Relaxed structures from a DFT study of the reaction B-C + H2 → B-H + H-C of one molecule with one B-C bond in amorphous SiBCN with 8% H (modelled as Si28B24N54C8H10)

They can include metastable forms, forms that only their symmetry keeps from distorting, and reference structures, such as a clean host or a free molecule. Many lattices were held, and may come from another functional. Learned potentials proposed many of the starting structures, and made any amorphous part.

A cell of the film with the gas or its products, at a minimum along the reaction's path (24 B, 8 C, 12 H, 54 N and 28 Si atoms), relaxed in r2SCAN+rVV10:
126
Lattice="10.8707 -0.2289 -0.0519 -0.2231 10.5665 0.1916 -0.0563 0.1841 11.2328" pbc="T T T"
H 7.172 0.105 0.038
N 10.846 -0.03 0.287
Si 5.02 7.065 0.39
N 2.271 1.008 0.564
N 3.321 4.284 0.565
Si 8.518 2.094 0.745
H 2.568 3.616 0.668
N 9.239 3.638 0.806
B 0.885 1.179 0.914
N 6.715 7.323 0.928
N 8.741 8.857 1.008
B 9.395 10.184 1.127
Si 5.712 2.961 1.473
N 7.001 1.912 1.615
N 3.888 6.785 1.587
N 4.209 10.105 1.644
N 9.036 0.705 1.656
Si 3.303 0.802 1.913
N 0.626 2.084 1.983
Si 3.95 5.085 1.986
B 9.342 4.236 2.127
Si 7.12 5.923 2.16
Si 7.608 8.408 2.276
N 4.36 2.152 2.447
C 5.812 4.583 2.407
N 8.716 5.443 2.502
Si 7.662 0.788 2.703
N 6.786 9.766 2.84
B 0.515 3.127 2.973
B 0.671 1.061 3.071
N 10.083 3.506 3.137
Si 3.246 7.134 3.127
Si 5.084 9.631 3.069
H 0.942 7.499 3.235
N 2.841 5.366 3.307
C 2.092 0.461 3.361
N 1.814 7.989 3.443
C 7.392 7.158 3.569
N 4.575 8.144 3.738
N 10.519 0.861 4.025
B 8.546 6.059 4.047
N 5.238 0.19 4.141
N 7.942 1.738 4.138
Si 4.785 1.801 4.141
Si 9.542 2.333 4.244
C 1.52 3.121 4.234
B 2.354 1.826 4.262
B 2.523 4.359 4.383
Si 6.257 4.47 4.369
Si 1.622 9.373 4.426
Si 5.87 7.37 4.571
N 5.253 5.803 4.826
N 9.785 6.583 4.797
N 7.856 4.95 4.924
H 10.436 5.803 4.919
N -0.002 9.447 5.078
B 0.145 0.289 5.207
N 3.43 1.741 5.235
C 5.799 2.859 5.228
H 5.089 10.29 5.241
B 7.134 1.984 5.352
B 0.696 2.523 5.626
N 3.304 4.468 5.566
B 4.071 5.72 5.611
N 10.208 2.793 5.785
Si 10.21 7.87 5.863
N 2.573 9.351 5.867
Si 2.878 0.431 6.23
N 6.125 8.029 6.196
C 1.016 1.082 6.34
Si 4.338 3.425 6.448
B 7.976 5.102 6.394
N 7.79 1.413 6.524
B 7.522 7.663 6.545
N 8.689 8.524 6.649
C 3.73 6.733 6.704
N 0.716 7.535 6.9
B 5.07 7.472 7.017
Si 2.423 7.98 6.961
Si 9.134 2.498 7.056
N 7.678 6.342 7.152
N 8.164 3.923 7.262
N 5.259 4.646 7.393
H 0.542 6.65 7.382
N 3.979 0.19 7.544
B 7.244 1.104 7.82
N 3.582 2.745 7.888
B 4.318 5.7 8.027
Si 0.383 0.71 8.094
Si 6.648 3.941 8.105
Si 8.622 9.218 8.261
N 9.968 1.69 8.427
Si 4.597 1.489 8.494
N 5.222 7.111 8.49
N 8.037 0.116 8.557
C 6.314 2.124 8.579
N 2.977 8.569 8.571
N 10.232 9.565 8.645
B 2.785 10.028 8.632
Si 7.007 6.626 8.747
H 0.002 9.009 8.798
B 2.975 3.651 8.862
H 10.093 5.118 8.923
N 1.863 0.268 9.001
B 8.807 1.201 9.237
N 3.421 5.018 9.151
B 4.193 8.074 9.203
H -0.127 5.417 9.339
N 7.815 8.044 9.415
N 6.99 5.06 9.46
N 2.077 2.938 9.731
N 4.218 0.857 10.088
B 6.755 2.397 10.063
Si 2.538 1.323 10.162
N 8.115 1.946 10.323
H 1.54 3.48 10.399
B 6.028 4.741 10.485
B 3.763 5.064 10.566
N 4.479 8.501 10.556
N 5.949 3.362 10.938
N 5.055 5.736 10.896
Si 7.464 8.676 11.01
N 6.4 10.039 11.117
Si 4.701 10.127 11.204
H 0.135 10.254 11.163
H 8.9 4.412 11.255

A cell of the film after the reaction (24 B, 8 C, 12 H, 54 N and 28 Si atoms), relaxed in r2SCAN+rVV10:
126
Lattice="10.8707 -0.2289 -0.0519 -0.2231 10.5665 0.1916 -0.0563 0.1841 11.2328" pbc="T T T"
H 8.944 4.271 0.117
H 7.161 0.1 0.233
N 10.826 -0.047 0.316
Si 5.041 7.133 0.386
N 2.254 1.009 0.612
N 3.257 4.388 0.6
H 2.461 3.78 0.745
Si 8.501 2.124 0.808
B 0.864 1.159 0.935
N 9.231 3.663 0.885
N 6.717 7.341 0.974
N 8.729 8.872 1.07
B 9.378 10.197 1.174
Si 5.698 2.998 1.548
N 3.897 6.928 1.563
N 9.011 0.718 1.694
N 6.999 1.967 1.706
N 4.213 10.15 1.686
Si 3.987 5.225 1.944
Si 3.294 0.834 1.95
N 0.531 2.076 1.959
B 9.328 4.242 2.223
Si 7.125 5.958 2.21
Si 7.6 8.45 2.344
C 5.8 4.643 2.439
N 4.345 2.185 2.492
N 8.71 5.456 2.581
Si 7.673 0.834 2.779
B 0.517 3.178 2.877
N 6.786 9.813 2.925
B 0.642 1.109 3.094
Si 3.271 7.264 3.11
Si 5.085 9.695 3.121
N 10.082 3.494 3.216
H 0.965 7.589 3.174
N 2.932 5.542 3.289
C 2.072 0.527 3.383
N 1.821 8.091 3.416
C 7.396 7.193 3.622
N 4.593 8.202 3.777
C 1.67 3.299 3.936
N 10.555 0.907 4.089
B 8.538 6.078 4.11
N 5.171 0.233 4.206
Si 4.721 1.843 4.196
N 7.957 1.751 4.226
B 2.314 1.907 4.237
B 2.668 4.485 4.244
Si 9.58 2.322 4.356
Si 6.24 4.506 4.416
Si 1.587 9.433 4.439
Si 5.876 7.417 4.617
H 1.14 3.574 4.876
N 5.271 5.855 4.88
N 9.77 6.599 4.863
N 7.841 4.968 4.982
H 10.42 5.821 4.998
N -0.042 9.466 5.083
B 0.104 0.3 5.266
N 3.318 1.808 5.286
C 5.762 2.884 5.261
H 4.995 10.319 5.3
B 7.092 1.985 5.403
N 3.316 4.519 5.511
B 4.07 5.773 5.628
N 10.131 2.734 5.936
Si 10.193 7.9 5.907
N 2.536 9.397 5.885
N 6.114 8.069 6.249
Si 2.793 0.468 6.285
C 0.902 0.987 6.485
B 0.586 2.532 6.458
Si 4.284 3.462 6.46
B 7.935 5.114 6.452
N 7.689 1.388 6.594
B 7.507 7.684 6.603
C 3.703 6.773 6.723
N 8.675 8.545 6.718
H 1.283 3.365 6.949
B 5.048 7.5 7.048
N 0.694 7.583 6.954
Si 2.401 8.022 6.981
Si 9.004 2.481 7.146
N 7.649 6.359 7.206
N 8.073 3.924 7.315
N 5.205 4.675 7.42
H 0.525 6.7 7.442
N 3.908 0.232 7.587
B 7.16 1.099 7.898
N 3.546 2.786 7.919
B 4.277 5.733 8.053
Si 0.31 0.628 8.236
Si 6.571 3.954 8.158
Si 8.556 9.217 8.338
Si 4.546 1.525 8.53
N 9.895 1.649 8.511
N 5.186 7.123 8.518
N 7.958 0.114 8.634
N 2.956 8.596 8.598
C 6.259 2.147 8.654
B 2.744 10.049 8.688
Si 6.959 6.634 8.794
N 10.149 9.516 8.82
B 2.948 3.683 8.906
H -0.096 8.945 8.946
N 1.818 0.252 9.101
N 3.381 5.058 9.18
B 4.18 8.113 9.215
B 8.73 1.194 9.322
N 6.928 5.07 9.506
N 7.754 8.047 9.478
N 2.073 2.957 9.789
N 4.193 0.882 10.124
B 6.699 2.417 10.138
Si 2.517 1.339 10.217
N 8.059 1.969 10.394
H 1.535 3.489 10.462
B 5.98 4.758 10.542
N 4.52 8.564 10.543
B 3.71 5.127 10.594
N 5.902 3.386 11.012
N 5.019 5.769 10.951
Si 7.451 8.699 11.074
N 6.401 10.074 11.219
H 0.1 10.216 11.208
Si 4.701 10.172 11.243

A cell of the film with the gas or its products, at a minimum along the reaction's path (24 B, 8 C, 12 H, 54 N and 28 Si atoms), relaxed in r2SCAN+rVV10:
126
Lattice="10.8707 -0.2289 -0.0519 -0.2231 10.5665 0.1916 -0.0563 0.1841 11.2328" pbc="T T T"
H 7.173 0.092 0.034
N 10.846 -0.042 0.28
Si 5.022 7.052 0.386
N 2.272 0.993 0.559
N 3.321 4.273 0.559
Si 8.519 2.081 0.74
H 2.567 3.606 0.659
N 9.239 3.624 0.801
B 0.886 1.166 0.908
N 6.717 7.31 0.922
N 8.742 8.844 1.002
B 9.395 10.171 1.121
Si 5.714 2.947 1.468
N 7.001 1.898 1.609
N 3.89 6.772 1.582
N 4.211 10.092 1.639
N 9.036 0.691 1.651
Si 3.304 0.788 1.907
N 0.627 2.07 1.977
Si 3.951 5.072 1.981
B 9.343 4.223 2.122
Si 7.121 5.909 2.155
Si 7.61 8.394 2.27
N 4.362 2.139 2.442
C 5.813 4.57 2.402
N 8.717 5.429 2.497
Si 7.663 0.774 2.697
N 6.787 9.751 2.835
B 0.516 3.113 2.968
B 0.672 1.047 3.065
N 10.085 3.492 3.132
Si 3.248 7.121 3.123
Si 5.086 9.618 3.064
H 0.944 7.484 3.232
N 2.842 5.353 3.302
C 2.093 0.448 3.356
N 1.816 7.976 3.438
C 7.394 7.145 3.564
N 4.577 8.131 3.733
N 10.52 0.847 4.019
B 8.548 6.045 4.042
N 5.24 0.177 4.136
N 7.943 1.725 4.133
Si 4.786 1.788 4.136
Si 9.543 2.319 4.238
C 1.522 3.108 4.228
B 2.355 1.812 4.256
B 2.525 4.346 4.378
Si 6.259 4.456 4.364
Si 1.623 9.36 4.421
Si 5.872 7.356 4.566
N 5.255 5.789 4.821
N 9.786 6.569 4.791
N 7.858 4.936 4.919
H 10.437 5.788 4.915
N 0 9.434 5.073
B 0.146 0.276 5.201
N 3.431 1.727 5.229
C 5.801 2.845 5.223
H 5.094 10.278 5.236
B 7.136 1.97 5.347
B 0.697 2.51 5.62
N 3.305 4.455 5.561
B 4.073 5.707 5.605
N 10.209 2.779 5.779
Si 10.212 7.857 5.857
N 2.576 9.338 5.862
Si 2.879 0.418 6.224
N 6.127 8.017 6.191
C 1.017 1.068 6.334
Si 4.34 3.412 6.443
B 7.98 5.089 6.389
N 7.792 1.399 6.518
B 7.523 7.65 6.539
N 8.69 8.511 6.644
C 3.732 6.72 6.699
N 0.718 7.52 6.894
B 5.071 7.459 7.012
Si 2.425 7.966 6.955
Si 9.136 2.485 7.05
N 7.68 6.329 7.146
N 8.168 3.91 7.257
N 5.261 4.633 7.388
H 0.547 6.63 7.369
N 3.98 0.178 7.538
B 7.246 1.091 7.815
N 3.583 2.732 7.883
B 4.321 5.686 8.022
Si 0.384 0.698 8.088
Si 6.651 3.928 8.1
Si 8.623 9.205 8.256
N 9.969 1.678 8.421
Si 4.598 1.476 8.489
N 5.224 7.098 8.485
N 8.039 0.103 8.552
C 6.316 2.111 8.574
N 2.979 8.557 8.566
N 10.234 9.552 8.638
B 2.787 10.016 8.627
Si 7.009 6.613 8.742
H 0.005 8.996 8.788
B 2.978 3.638 8.859
N 1.864 0.256 8.995
H 10.126 5.057 9.039
N 3.424 5.005 9.146
B 8.809 1.188 9.231
B 4.195 8.061 9.198
H 10.689 5.357 9.432
N 7.817 8.03 9.41
N 6.992 5.047 9.455
N 2.079 2.926 9.727
N 4.219 0.843 10.082
B 6.756 2.383 10.058
Si 2.539 1.31 10.156
N 8.117 1.934 10.317
H 1.538 3.468 10.392
B 6.029 4.727 10.478
B 3.764 5.053 10.561
N 4.482 8.488 10.551
N 5.951 3.349 10.933
N 5.057 5.723 10.891
Si 7.465 8.663 11.004
N 6.401 10.026 11.112
Si 4.703 10.113 11.199
H 0.135 10.242 11.155
H 8.898 4.399 11.251

A cell of the film after the reaction (24 B, 8 C, 12 H, 54 N and 28 Si atoms), relaxed in r2SCAN+rVV10:
126
Lattice="10.8707 -0.2289 -0.0519 -0.2231 10.5665 0.1916 -0.0563 0.1841 11.2328" pbc="T T T"
H 7.154 0.122 0.126
N 10.845 -0.03 0.362
Si 5.018 7.104 0.393
N 2.256 1.048 0.631
N 3.298 4.328 0.598
H 2.534 3.675 0.717
Si 8.49 2.117 0.765
N 9.196 3.669 0.817
B 0.87 1.195 0.977
N 6.698 7.347 0.964
N 8.718 8.881 1.054
B 9.381 10.202 1.177
Si 5.685 2.991 1.509
N 6.973 1.94 1.639
N 3.88 6.854 1.577
N 9.008 0.732 1.685
N 4.184 10.148 1.686
Si 3.281 0.85 1.978
N 0.596 2.105 2.031
Si 3.958 5.157 1.985
B 9.288 4.246 2.148
Si 7.104 5.956 2.194
Si 7.585 8.44 2.321
C 5.796 4.619 2.434
N 4.334 2.196 2.5
N 8.695 5.466 2.533
Si 7.63 0.813 2.722
N 6.754 9.795 2.889
B 0.464 3.178 2.975
B 0.656 1.112 3.146
N 9.995 3.475 3.144
Si 3.246 7.209 3.115
H 0.949 7.622 3.108
Si 5.055 9.67 3.109
N 2.865 5.468 3.307
C 2.077 0.545 3.439
N 1.817 8.083 3.385
C 7.389 7.189 3.607
N 4.576 8.17 3.761
N 10.52 0.875 4.106
B 8.529 6.07 4.083
N 5.154 0.217 4.19
N 7.903 1.719 4.17
Si 4.712 1.833 4.198
C 1.454 3.308 4.23
Si 9.51 2.289 4.263
B 2.57 4.45 4.339
B 2.249 1.939 4.38
Si 6.243 4.486 4.406
Si 1.605 9.409 4.436
Si 5.87 7.406 4.604
N 9.764 6.591 4.835
N 5.274 5.839 4.859
H 10.432 5.824 4.942
N 7.839 4.964 4.963
N -0.019 9.441 5.077
B 0.13 0.276 5.271
N 3.339 1.792 5.334
C 5.771 2.864 5.264
H 5.038 10.306 5.281
B 7.113 1.993 5.38
N 3.352 4.483 5.52
B 0.618 3.511 5.638
B 4.09 5.739 5.624
N 10.12 2.893 5.763
N 2.599 9.317 5.85
Si 10.199 7.881 5.889
N 6.109 8.064 6.235
Si 2.864 0.368 6.271
B 7.956 5.122 6.435
C 0.991 0.801 6.515
Si 4.305 3.429 6.475
N 7.798 1.453 6.554
H 1.045 1.9 6.578
H 1.17 3.983 6.591
B 7.506 7.689 6.587
C 3.717 6.73 6.727
N 8.687 8.541 6.704
N 0.699 7.55 6.931
B 5.05 7.484 7.044
Si 2.411 7.973 6.973
Si 9.128 2.539 7.094
N 7.65 6.365 7.187
N 8.144 3.95 7.317
N 5.231 4.652 7.422
H 0.518 6.68 7.438
N 3.936 0.187 7.61
B 7.23 1.123 7.839
N 3.549 2.761 7.925
Si 6.619 3.952 8.138
B 4.292 5.708 8.05
Si 0.347 0.581 8.247
Si 8.576 9.208 8.328
Si 4.563 1.506 8.531
N 9.965 1.657 8.453
N 5.194 7.117 8.517
N 8.004 0.126 8.578
C 6.285 2.132 8.6
N 2.945 8.56 8.593
B 2.749 10.016 8.704
Si 6.968 6.635 8.781
B 2.951 3.664 8.905
N 10.154 9.496 8.858
H -0.098 8.926 9.039
N 1.842 0.223 9.139
N 3.395 5.035 9.181
B 4.173 8.089 9.221
B 8.781 1.205 9.261
N 6.96 5.071 9.492
N 7.758 8.048 9.464
N 2.061 2.948 9.78
N 4.207 0.898 10.138
B 6.726 2.406 10.086
Si 2.526 1.342 10.233
N 8.091 1.961 10.342
H 1.518 3.487 10.445
B 5.999 4.754 10.514
B 3.737 5.094 10.592
N 4.482 8.543 10.56
N 5.035 5.759 10.927
N 5.918 3.376 10.965
Si 7.441 8.7 11.056
N 6.385 10.07 11.172
Si 4.685 10.163 11.245
H 8.855 4.441 11.266
H 0.142 10.245 11.256

A cell of the film with the gas or its products, at a minimum along the reaction's path (24 B, 8 C, 12 H, 54 N and 28 Si atoms), relaxed in r2SCAN+rVV10:
126
Lattice="10.8446 0.0363 -0.2325 0.0377 11.1321 0.0623 -0.2344 0.0622 10.9848" pbc="T T T"
N 6.267 0.518 0.098
N 4.581 4.146 0.134
H 8.778 1.022 0.217
N 8.036 6.9 0.192
B 2.202 7.292 0.303
N 4.09 1.338 0.417
Si 3.391 2.895 0.4
N 3.624 7.736 0.531
N 8.397 1.887 0.593
C 7.35 4.118 0.579
H 0.207 7.774 0.784
B 5.813 4.628 0.887
N 1.162 8.092 0.949
C 1.301 11.141 1.046
B 6.242 9.08 1.326
Si 5.26 0.435 1.483
Si 7.289 6.751 1.711
N 5.76 5.793 1.771
N 5.1 9.863 1.782
N 2.618 2.676 2.018
B 8.1 4.329 2.034
Si 1.218 9.514 1.968
Si 1.557 1.339 2.115
Si 3.945 8.578 2.109
Si 7.784 1.708 2.207
N 6.987 8.337 2.314
N 8.604 0.302 2.626
N 8.248 5.674 2.59
N 6.119 1.255 2.684
H 2.743 5.222 2.814
N 8.389 3.205 2.927
N 2.675 9.402 2.853
H 8.043 10.678 3.008
N -0.009 9.694 3.145
Si 10.137 0.14 3.281
N 0.363 1.504 3.325
N 3.531 4.788 3.293
Si 4.896 5.796 3.262
N 4.402 7.437 3.382
Si 3.288 3.134 3.615
B 6.737 8.386 3.749
Si 7.679 5.818 4.19
B 2.831 10.023 4.214
Si 5.368 0.953 4.26
C 3.648 0.168 4.499
B 0.659 2.36 4.488
N 4.72 2.624 4.51
N 6.055 5.166 4.454
N 5.727 9.095 4.546
Si 8.778 3.369 4.643
N 7.429 7.451 4.56
B 4.653 8.151 4.647
N 2.051 2.673 4.763
Si 0.087 9.288 4.872
H 10.453 7.039 5.013
N 8.918 5.064 5.055
C 10.024 10.91 5.099
N 10.418 2.776 5.248
N 10.117 7.963 5.268
C 1.841 9.159 5.322
N 6.742 11.171 5.32
N 7.311 2.868 5.374
Si 5.793 3.712 5.354
H 7.012 7.477 5.491
H 2.649 4.104 5.718
B 6.103 9.907 5.665
Si 2.796 1.353 5.768
N 3.979 7.939 5.883
Si 8.419 10.889 5.891
B 2.53 7.92 6.038
H 7.369 2.214 6.143
N 1.413 0.425 6.341
N 2.913 4.931 6.26
B 9.108 8.009 6.264
Si 10.577 1.02 6.38
B 2.043 10.215 6.432
B 8.945 5.375 6.456
N 8.484 9.283 6.644
N 8.861 0.961 7.018
Si 10.699 3.617 7.008
N 5.111 3.864 6.994
B 1.866 5.629 6.973
N 8.758 6.721 6.97
N 5.908 9.453 7.085
N 2.145 7.053 7.216
N 9.121 4.169 7.28
B 3.913 4.681 7.266
Si 4.359 8.83 7.327
N 3.118 10.024 7.372
B 4.921 2.499 7.516
H 5.72 0.664 7.576
C 3.417 1.859 7.552
N 6.065 1.618 7.683
N 0.909 4.847 7.799
N 0.312 2.141 7.931
Si 7.434 9.351 7.949
B 3.207 6.823 8.24
Si 7.712 1.344 8.271
B 8.198 6.694 8.291
Si 3.307 0.172 8.361
B 8.373 4.088 8.51
H 0.48 8.741 8.573
Si 1.841 2.122 8.69
C 3.501 5.317 8.713
N 4.063 7.89 8.72
H -0.081 9.193 8.78
N 7.724 7.942 8.905
N 7.983 5.408 8.962
N 7.521 10.784 8.962
N 8.022 2.841 9.233
N 1.928 0.499 9.392
Si 1.857 4.889 9.36
N 4.648 11.031 9.414
N 1.991 3.251 10.037
B 4.427 5.12 9.964
Si 6.191 10.497 9.997
N 5.492 6.096 10.104
Si 4.714 7.675 10.302
B 7.334 7.985 10.289
B 4.744 0.823 10.436
Si 7.131 5.597 10.394
N 1.455 6.166 10.517
B 1.533 0.236 10.649
H 0.44 6.162 10.648
B 7.724 2.952 10.705
C 6.138 8.846 10.758

A cell of the film after the reaction (24 B, 8 C, 12 H, 54 N and 28 Si atoms), relaxed in r2SCAN+rVV10:
126
Lattice="10.8446 0.0363 -0.2325 0.0377 11.1321 0.0623 -0.2344 0.0622 10.9848" pbc="T T T"
N 6.178 0.519 0.008
H 8.691 0.968 0.146
N 4.579 4.035 0.099
N 7.997 6.874 0.142
B 2.165 7.254 0.241
N 3.893 1.125 0.299
Si 3.334 2.82 0.399
N 8.333 1.839 0.525
C 7.343 4.091 0.531
N 3.605 7.639 0.492
H 0.173 7.796 0.636
H 0.495 0.603 0.757
N 1.127 8.098 0.833
B 5.801 4.561 0.851
C 1.42 0.079 1.058
B 6.218 9.036 1.274
Si 5.217 0.355 1.402
N 5.74 5.731 1.733
Si 7.261 6.711 1.663
N 5.076 9.806 1.742
Si 1.198 9.51 1.867
B 8.09 4.305 1.987
Si 3.921 8.501 2.038
Si 7.757 1.689 2.149
N 2.764 2.587 2.067
N 6.956 8.298 2.268
Si 1.97 1.093 2.53
N 8.231 5.651 2.548
N 8.607 0.311 2.586
N 6.066 1.231 2.579
N 2.63 9.281 2.777
N 8.372 3.176 2.877
H 2.689 5.285 2.896
H 8.084 10.636 2.908
N -0.025 9.695 3.07
Si 10.154 0.155 3.237
Si 4.889 5.768 3.227
N 3.493 4.83 3.324
N 4.404 7.404 3.33
N 0.444 1.45 3.355
Si 3.292 3.182 3.61
B 6.674 8.359 3.7
Si 5.319 0.96 4.15
Si 7.66 5.798 4.15
B 2.723 9.92 4.104
C 3.383 0.249 4.183
N 6.044 5.133 4.418
B 0.64 2.358 4.461
N 4.711 2.603 4.478
N 7.364 7.43 4.52
N 5.657 9.084 4.494
Si 8.764 3.348 4.601
B 4.61 8.112 4.601
N 2.025 2.73 4.745
Si 0.037 9.258 4.792
H 10.405 7.01 4.941
N 8.905 5.046 5.007
C 9.979 10.877 5.043
N 10.388 2.745 5.225
N 10.065 7.935 5.188
N 7.298 2.847 5.331
Si 5.784 3.691 5.335
C 1.802 9.11 5.255
N 6.643 11.167 5.255
H 6.945 7.446 5.45
B 6.052 9.883 5.616
Si 2.707 1.387 5.733
H 2.603 4.091 5.704
N 3.939 7.89 5.835
Si 8.368 10.873 5.824
B 2.49 7.873 6.003
H 7.365 2.176 6.082
N 2.874 4.913 6.249
B 9.068 7.987 6.199
N 1.364 0.396 6.271
Si 10.53 0.995 6.333
B 8.929 5.353 6.41
B 2.014 10.193 6.351
N 8.447 9.264 6.579
N 8.802 0.944 6.948
N 8.732 6.701 6.918
Si 10.676 3.575 6.995
N 5.083 3.846 6.959
B 1.823 5.6 6.963
N 5.889 9.407 7.028
N 9.096 4.148 7.236
B 3.878 4.654 7.244
N 2.102 7.028 7.193
N 3.125 10.023 7.242
Si 4.331 8.798 7.273
H 5.681 0.65 7.545
C 3.381 1.832 7.469
B 4.881 2.47 7.458
N 6.034 1.603 7.629
N 0.872 4.812 7.786
N 0.268 2.089 7.912
Si 7.413 9.327 7.897
Si 7.674 1.328 8.214
B 8.171 6.673 8.239
B 3.167 6.793 8.215
Si 3.247 0.151 8.291
B 8.342 4.069 8.459
C 3.463 5.281 8.699
N 4.031 7.866 8.671
Si 1.77 2.018 8.751
N 7.95 5.388 8.91
N 7.699 7.92 8.855
N 7.508 10.761 8.911
N 7.992 2.82 9.179
Si 1.822 4.834 9.344
N 4.657 10.996 9.267
N 1.991 0.469 9.422
B 4.397 5.052 9.941
Si 6.162 10.475 9.921
N 1.946 3.215 10.043
N 5.454 6.042 10.073
B 7.303 7.961 10.238
B 4.667 0.74 10.32
Si 7.101 5.567 10.345
Si 4.68 7.628 10.252
N 1.413 6.119 10.485
B 7.695 2.925 10.646
H 0.398 6.116 10.616
C 6.107 8.825 10.704
H 2.902 10.147 10.944
B 2.309 11.191 10.91

A cell of the film with the gas or its products, at a minimum along the reaction's path (24 B, 8 C, 12 H, 54 N and 28 Si atoms), relaxed in r2SCAN+rVV10:
126
Lattice="11.104 -0.0794 -0.009 -0.0814 11.1302 0.3757 -0.0096 0.3697 10.8631" pbc="T T T"
Si 5.908 3.874 0.327
N 5.573 5.53 0.304
N 10.866 7.231 0.263
C 2.452 7.58 0.483
N 3.814 10.191 0.514
N 9.051 8.99 0.562
B 8.088 7.866 0.729
N 10.751 3.355 0.761
N 2.237 4.822 0.795
N 10.909 10.369 1.153
H 5.438 5.873 1.263
B 2.17 6.186 1.27
Si 5.703 8.381 1.271
B 9.435 10.197 1.294
C 2.106 1.766 1.387
Si 3.884 2.295 1.403
Si 1.284 3.45 1.442
B 4.788 10.851 1.428
Si 2.899 9.051 1.603
N 8.916 0.074 1.782
Si 10.658 6.497 1.814
N 7.121 7.539 1.81
N 4.585 0.836 1.879
N 6.091 3.398 1.934
B 9.927 3.668 1.936
C 5.977 10.05 1.922
N 9.532 5.046 2.181
N 1.232 6.396 2.394
B 0.436 9.999 2.36
C 4.277 8.247 2.501
N 1.881 10.065 2.616
B 5.028 4.245 2.731
Si 2.047 0.583 2.845
N 3.864 3.408 2.774
N 9.88 7.534 2.834
Si 7.33 10.769 2.887
B 6.941 2.85 2.974
N 9.879 2.662 3.115
B 5.006 9.474 3.114
B 8.438 5.109 3.222
N 5.211 5.508 3.185
Si 9.995 0.157 3.273
B 0.151 2.361 3.345
N 1.121 3.436 3.26
B 9.544 8.821 3.366
N 0.44 1.006 3.488
N 10.614 9.725 3.482
Si 4.884 0.722 3.609
C 6.734 1.271 3.593
N 7.786 3.861 3.607
Si 7.29 7.502 3.603
Si 4.421 6.859 3.728
B 1.464 6.606 3.802
C 8.105 9.118 3.89
Si 2.73 2.993 3.968
B 9.804 6.647 3.981
N 3.161 1.255 4.083
N 8.399 6.222 4.177
N 4.864 10.139 4.41
N 2.805 6.601 4.524
N 8.897 0.156 4.625
Si 9.087 3.168 4.585
C 0.122 6.42 4.643
N 5.832 7.592 4.568
B 7.799 1.165 4.746
H 5.948 4.117 5.004
B 8.083 10.003 5.133
Si 0.606 4.628 5.172
N 2.293 3.94 5.344
Si 5.619 8.99 5.543
N 8.115 2.229 5.665
N 10.219 3.861 5.682
N 5.928 3.623 5.904
Si 2.846 5.482 5.866
H 0.755 9.239 6.148
N 7.065 9.774 6.121
B 7.305 3.24 6.317
Si 0.115 6.979 6.453
N 4.317 5.423 6.686
N 1.188 5.587 6.777
B 5.053 4.125 6.891
H 8.889 6.75 6.87
N 4.772 8.334 6.875
N 0.696 8.574 6.921
H 7.04 10.294 6.995
Si 9.631 4.549 7.229
N 9.754 6.291 7.16
N 7.966 4.058 7.37
H 4.106 8.93 7.372
Si 4.864 6.776 7.638
H 4.551 1.067 7.856
B 1.024 4.889 8.107
N 5.327 3.574 8.228
N 10.859 4.169 8.465
N 6.297 6.247 8.485
Si 6.765 4.53 8.555
Si 1.148 8.992 8.569
N 4.246 1.297 8.803
N 2.245 5.127 8.829
B 2.417 6.551 8.873
N 3.699 7.097 8.86
H 7.205 0.531 8.973
N 2.788 9.687 9.011
B 4.64 2.652 9.175
N 1.223 7.365 9.154
H 7.419 10.998 9.533
H 8.503 7.576 9.61
N 10.994 9.653 9.604
H 9.34 1.457 9.666
N 10.357 1.537 9.668
N 1.756 0.699 9.937
Si 10.983 3.151 9.919
Si 3.148 11.149 9.89
Si 3.695 8.41 9.973
N 1.574 3.098 10.093
N 7.25 4.011 10.118
Si 6.301 6.975 10.088
Si 2.778 4.325 10.217
N 7.939 7.379 10.436
N 5.379 8.444 10.425
Si 0.101 11.292 10.389
H 8.071 4.487 10.505
C 4.346 3.359 10.586
B 1.099 7.633 10.572
B 10.272 8.854 10.685
B 1.856 1.863 10.783
